Relaxed structures from a DFT study of SiMe3(OH) adsorbed on Si0.5Ge0.5(100)-(2×1), with one H on each dimer atom

They can include metastable forms and reference structures, such as a clean host or a free molecule. Learned potentials proposed many of the starting structures, and made any amorphous part.

A slab (C3Ge28H34OSi29), relaxed in r2SCAN+rVV10 with the first 32 atoms held:
95
Lattice="11.0667 0 0 0 11.0667 0 0 0 32" pbc="T T F"
H 3.598 0.842 5.015
H 9.121 0.841 5.006
H 4.704 1.916 5.021
H 10.257 1.954 5.036
H 0.807 3.582 5.037
H 6.372 3.599 5.017
H 1.93 4.685 5.029
H 7.483 4.721 5.046
H 9.133 6.326 5.044
H 3.584 6.371 5
H 4.724 7.489 5.036
H 10.237 7.505 5.044
H 0.831 9.102 5.049
H 6.342 9.119 5.042
H 1.928 10.234 5.017
H 7.467 10.225 5.018
Ge 2.767 0 5.959
Ge 8.3 0 5.959
Si 0 2.767 5.959
Ge 5.533 2.767 5.959
Ge 2.767 5.533 5.959
Si 8.3 5.533 5.959
Si 0 8.3 5.959
Si 5.533 8.3 5.959
Si 1.383 1.383 7.343
Ge 6.917 1.383 7.343
Si 4.15 4.15 7.343
Ge 9.683 4.15 7.343
Si 1.383 6.917 7.343
Si 6.917 6.917 7.343
Ge 4.15 9.683 7.343
Ge 9.683 9.683 7.343
Si 2.725 2.806 8.676
Si 0.052 5.512 8.703
Ge 5.534 5.532 8.72
Ge 2.754 8.275 8.741
Si 8.257 8.304 8.688
Si 5.549 11.049 8.715
Ge 11.064 0.047 8.759
Ge 8.331 2.741 8.787
Ge 4.121 1.387 9.989
Ge 9.664 6.898 9.983
Si 1.371 4.128 10.137
Si 6.929 4.16 10.062
Si 1.397 9.703 10.051
Si 9.716 1.4 10.228
Ge 4.161 6.914 10.222
Ge 6.905 9.667 10.169
Ge 5.524 2.788 11.376
Si 8.279 5.542 11.353
Ge 11.044 8.335 11.354
Si 2.77 11.055 11.352
Ge 8.337 -0.001 11.633
Si 0.04 2.763 11.579
Ge 2.734 5.486 11.624
Si 5.536 8.302 11.637
Si 1.463 1.286 12.818
Ge 9.629 4.232 12.848
Si 6.985 6.834 12.837
Si 4.083 9.771 12.833
Ge 6.827 1.443 12.93
Ge 1.283 6.996 12.909
Si 9.777 9.617 12.908
Ge 4.221 4.08 12.981
Si 4.998 0.45 14.105
Ge 3.261 2.165 14.149
Si 6.067 5.084 14.126
Si 10.507 6.065 14.108
Ge 8.786 7.795 14.108
Ge 2.262 8.881 14.119
Si 0.508 10.596 14.068
Ge 7.774 3.328 14.163
H 2.049 5.856 15.394
H 5.351 0.032 15.494
H 5.76 5.518 15.515
H 10.847 5.688 15.515
H 8.371 8.153 15.544
H 0.165 11.007 15.462
H 2.826 2.451 15.59
H 8.194 2.982 15.603
H 2.653 8.532 15.565
O 2.775 5.373 15.8
H 1.26 3.06 17.299
H 4.434 3.411 17.33
Si 2.647 5.119 17.439
H 0.247 4.48 17.561
C 1.196 4.011 17.832
H 5.094 4.978 17.801
C 4.246 4.304 17.931
H 1.507 7.252 17.992
H 3.259 7.428 18.104
C 2.426 6.753 18.312
H 1.157 3.79 18.902
H 4.218 3.998 18.98
H 2.364 6.62 19.395

A slab (C3Ge28H34OSi29), relaxed in r2SCAN+rVV10 with the first 32 atoms held:
95
Lattice="11.0667 0 0 0 11.0667 0 0 0 32" pbc="T T F"
H 3.598 0.842 5.015
H 9.121 0.841 5.006
H 4.704 1.916 5.021
H 10.257 1.954 5.036
H 0.807 3.582 5.037
H 6.372 3.599 5.017
H 1.93 4.685 5.029
H 7.483 4.721 5.046
H 9.133 6.326 5.044
H 3.584 6.371 5
H 4.724 7.489 5.036
H 10.237 7.505 5.044
H 0.831 9.102 5.049
H 6.342 9.119 5.042
H 1.928 10.234 5.017
H 7.467 10.225 5.018
Ge 2.767 0 5.959
Ge 8.3 0 5.959
Si 0 2.767 5.959
Ge 5.533 2.767 5.959
Ge 2.767 5.533 5.959
Si 8.3 5.533 5.959
Si 0 8.3 5.959
Si 5.533 8.3 5.959
Si 1.383 1.383 7.343
Ge 6.917 1.383 7.343
Si 4.15 4.15 7.343
Ge 9.683 4.15 7.343
Si 1.383 6.917 7.343
Si 6.917 6.917 7.343
Ge 4.15 9.683 7.343
Ge 9.683 9.683 7.343
Si 2.726 2.806 8.675
Si 0.053 5.512 8.703
Ge 5.535 5.532 8.722
Ge 2.755 8.275 8.742
Si 8.257 8.303 8.687
Si 5.549 11.048 8.715
Ge 11.063 0.046 8.76
Ge 8.331 2.741 8.787
Ge 4.121 1.388 9.987
Ge 9.664 6.898 9.981
Si 1.373 4.129 10.136
Si 6.931 4.16 10.064
Si 1.397 9.702 10.052
Si 9.714 1.399 10.229
Ge 4.162 6.915 10.223
Ge 6.904 9.666 10.168
Ge 5.524 2.787 11.377
Si 8.283 5.542 11.354
Ge 11.043 8.332 11.354
Si 2.771 11.056 11.351
Si 0.04 2.765 11.575
Ge 2.736 5.487 11.625
Si 5.538 8.302 11.64
Ge 8.334 11.062 11.633
Si 1.463 1.29 12.813
Ge 9.636 4.234 12.847
Si 6.992 6.834 12.839
Si 4.086 9.777 12.835
Ge 6.823 1.439 12.93
Ge 1.277 6.988 12.909
Si 9.773 9.611 12.908
Ge 4.222 4.082 12.982
Si 4.99 0.458 14.114
Si 6.081 5.075 14.118
Si 10.519 6.053 14.128
Ge 8.795 7.784 14.117
Ge 2.251 8.891 14.101
Si 0.499 10.603 14.059
Ge 3.25 2.175 14.154
Ge 7.783 3.319 14.154
H 2.426 6.232 15.419
H 5.345 0.035 15.502
H 5.801 5.499 15.516
H 10.866 5.666 15.528
H 8.37 8.152 15.547
H 0.165 11.007 15.458
H 2.794 2.482 15.583
H 8.196 2.978 15.596
H 2.631 8.552 15.556
O 2.937 5.51 15.8
H 4.988 3.886 17.26
H 5.225 7.075 17.284
Si 3.221 5.612 17.437
H 3.779 8.031 17.606
H 3.457 3.166 17.764
C 4.285 7.092 17.841
C 4.104 4.037 17.885
H 0.948 4.899 18.124
H 1.058 6.659 18.052
C 1.595 5.752 18.342
H 4.436 4.064 18.926
H 4.53 7.111 18.906
H 1.743 5.794 19.424

A slab (C3Ge28H34OSi29), relaxed in r2SCAN+rVV10 with the first 32 atoms held:
95
Lattice="11.0667 0 0 0 11.0667 0 0 0 32" pbc="T T F"
H 3.598 0.842 5.015
H 9.121 0.841 5.006
H 4.704 1.916 5.021
H 10.257 1.954 5.036
H 0.807 3.582 5.037
H 6.372 3.599 5.017
H 1.93 4.685 5.029
H 7.483 4.721 5.046
H 9.133 6.326 5.044
H 3.584 6.371 5
H 4.724 7.489 5.036
H 10.237 7.505 5.044
H 0.831 9.102 5.049
H 6.342 9.119 5.042
H 1.928 10.234 5.017
H 7.467 10.225 5.018
Ge 2.767 0 5.959
Ge 8.3 0 5.959
Si 0 2.767 5.959
Ge 5.533 2.767 5.959
Ge 2.767 5.533 5.959
Si 8.3 5.533 5.959
Si 0 8.3 5.959
Si 5.533 8.3 5.959
Si 1.383 1.383 7.343
Ge 6.917 1.383 7.343
Si 4.15 4.15 7.343
Ge 9.683 4.15 7.343
Si 1.383 6.917 7.343
Si 6.917 6.917 7.343
Ge 4.15 9.683 7.343
Ge 9.683 9.683 7.343
Si 2.724 2.806 8.673
Si 0.049 5.514 8.704
Ge 5.533 5.535 8.72
Ge 2.751 8.279 8.743
Si 8.259 8.303 8.688
Si 5.553 11.046 8.714
Ge 11.065 0.044 8.761
Ge 8.333 2.738 8.787
Ge 4.117 1.382 9.98
Ge 9.668 6.905 9.989
Si 1.365 4.125 10.133
Si 6.935 4.164 10.056
Si 1.392 9.699 10.061
Si 9.714 1.394 10.232
Ge 4.162 6.921 10.221
Ge 6.913 9.669 10.17
Ge 5.526 2.783 11.356
Si 8.282 5.544 11.353
Ge 11.039 8.337 11.376
Si 2.771 11.055 11.353
Si 0.037 2.758 11.58
Ge 2.722 5.494 11.609
Si 5.543 8.308 11.636
Ge 8.347 11.055 11.648
Si 1.46 1.28 12.82
Ge 9.638 4.241 12.847
Si 6.995 6.843 12.836
Si 4.088 9.774 12.832
Ge 6.816 1.439 12.917
Ge 4.214 4.078 12.941
Ge 1.281 6.985 12.922
Si 9.777 9.613 12.95
Si 4.99 0.458 14.11
Ge 3.254 2.178 14.142
Ge 7.758 3.346 14.132
Si 6.048 5.092 14.098
Si 10.521 6.051 14.137
Ge 8.792 7.778 14.135
Ge 2.277 8.866 14.113
Si 0.529 10.583 14.08
H 8.089 0.784 15.374
H 5.347 0.053 15.5
H 5.718 5.493 15.497
H 10.866 5.642 15.531
H 0.257 10.992 15.483
H 2.827 2.522 15.578
H 8.143 3.011 15.587
H 8.344 8.117 15.559
H 2.679 8.524 15.557
O 8.503 0.029 15.804
H 10.934 1.432 17.264
Si 8.777 0.205 17.437
H 9.587 2.558 17.44
H 10.374 9.385 17.395
C 9.98 1.594 17.771
H 6.725 1.501 17.942
H 8.77 8.834 17.881
C 9.492 9.645 17.986
H 6.435 10.837 18.125
C 7.163 0.565 18.301
H 10.182 1.676 18.842
H 9.797 9.689 19.035
H 7.301 0.662 19.381

A slab (C3Ge28H34OSi29), relaxed in r2SCAN+rVV10 with the first 32 atoms held:
95
Lattice="11.0667 0 0 0 11.0667 0 0 0 32" pbc="T T F"
H 3.598 0.842 5.015
H 9.121 0.841 5.006
H 4.704 1.916 5.021
H 10.257 1.954 5.036
H 0.807 3.582 5.037
H 6.372 3.599 5.017
H 1.93 4.685 5.029
H 7.483 4.721 5.046
H 9.133 6.326 5.044
H 3.584 6.371 5
H 4.724 7.489 5.036
H 10.237 7.505 5.044
H 0.831 9.102 5.049
H 6.342 9.119 5.042
H 1.928 10.234 5.017
H 7.467 10.225 5.018
Ge 2.767 0 5.959
Ge 8.3 0 5.959
Si 0 2.767 5.959
Ge 5.533 2.767 5.959
Ge 2.767 5.533 5.959
Si 8.3 5.533 5.959
Si 0 8.3 5.959
Si 5.533 8.3 5.959
Si 1.383 1.383 7.343
Ge 6.917 1.383 7.343
Si 4.15 4.15 7.343
Ge 9.683 4.15 7.343
Si 1.383 6.917 7.343
Si 6.917 6.917 7.343
Ge 4.15 9.683 7.343
Ge 9.683 9.683 7.343
Si 2.723 2.81 8.674
Si 0.049 5.514 8.702
Ge 5.531 5.535 8.721
Ge 2.752 8.279 8.743
Si 8.259 8.302 8.689
Si 5.55 11.046 8.713
Ge 11.065 0.044 8.761
Ge 8.333 2.74 8.786
Ge 4.116 1.383 9.98
Ge 9.669 6.903 9.988
Si 1.369 4.134 10.136
Si 6.935 4.165 10.057
Si 1.393 9.699 10.06
Si 9.716 1.398 10.229
Ge 4.159 6.92 10.223
Ge 6.905 9.665 10.168
Ge 5.543 2.765 11.356
Si 8.28 5.546 11.354
Ge 11.063 8.313 11.374
Si 2.767 11.06 11.352
Si 0.037 2.77 11.576
Ge 2.724 5.5 11.624
Si 5.534 8.307 11.64
Ge 8.343 11.053 11.632
Si 1.456 1.293 12.817
Ge 9.637 4.245 12.845
Si 6.992 6.844 12.842
Si 4.077 9.779 12.834
Ge 6.832 1.429 12.928
Ge 4.228 4.067 12.929
Si 9.781 9.604 12.909
Ge 1.292 6.984 12.962
Si 4.995 0.455 14.108
Ge 3.26 2.174 14.142
Ge 7.79 3.312 14.146
Si 6.082 5.061 14.089
Si 10.521 6.046 14.149
Ge 8.8 7.781 14.124
Ge 2.261 8.894 14.126
Si 0.504 10.601 14.064
H 3.454 5.217 15.408
H 5.345 0.04 15.499
H 5.739 5.453 15.49
H 10.822 5.627 15.544
H 8.363 8.157 15.549
H 0.159 11.016 15.457
H 2.84 2.526 15.578
H 8.187 2.982 15.595
H 2.666 8.613 15.576
O 2.748 5.729 15.814
H 4.315 8.058 17.215
Si 2.914 6.016 17.445
H 1.143 7.743 17.364
H 5.322 6.641 17.522
H 0.475 6.181 17.841
C 4.378 7.127 17.784
H 4.053 3.883 18
C 1.332 6.847 17.961
H 2.303 3.726 18.174
C 3.149 4.396 18.341
H 4.428 7.387 18.845
H 1.377 7.151 19.01
H 3.249 4.549 19.419
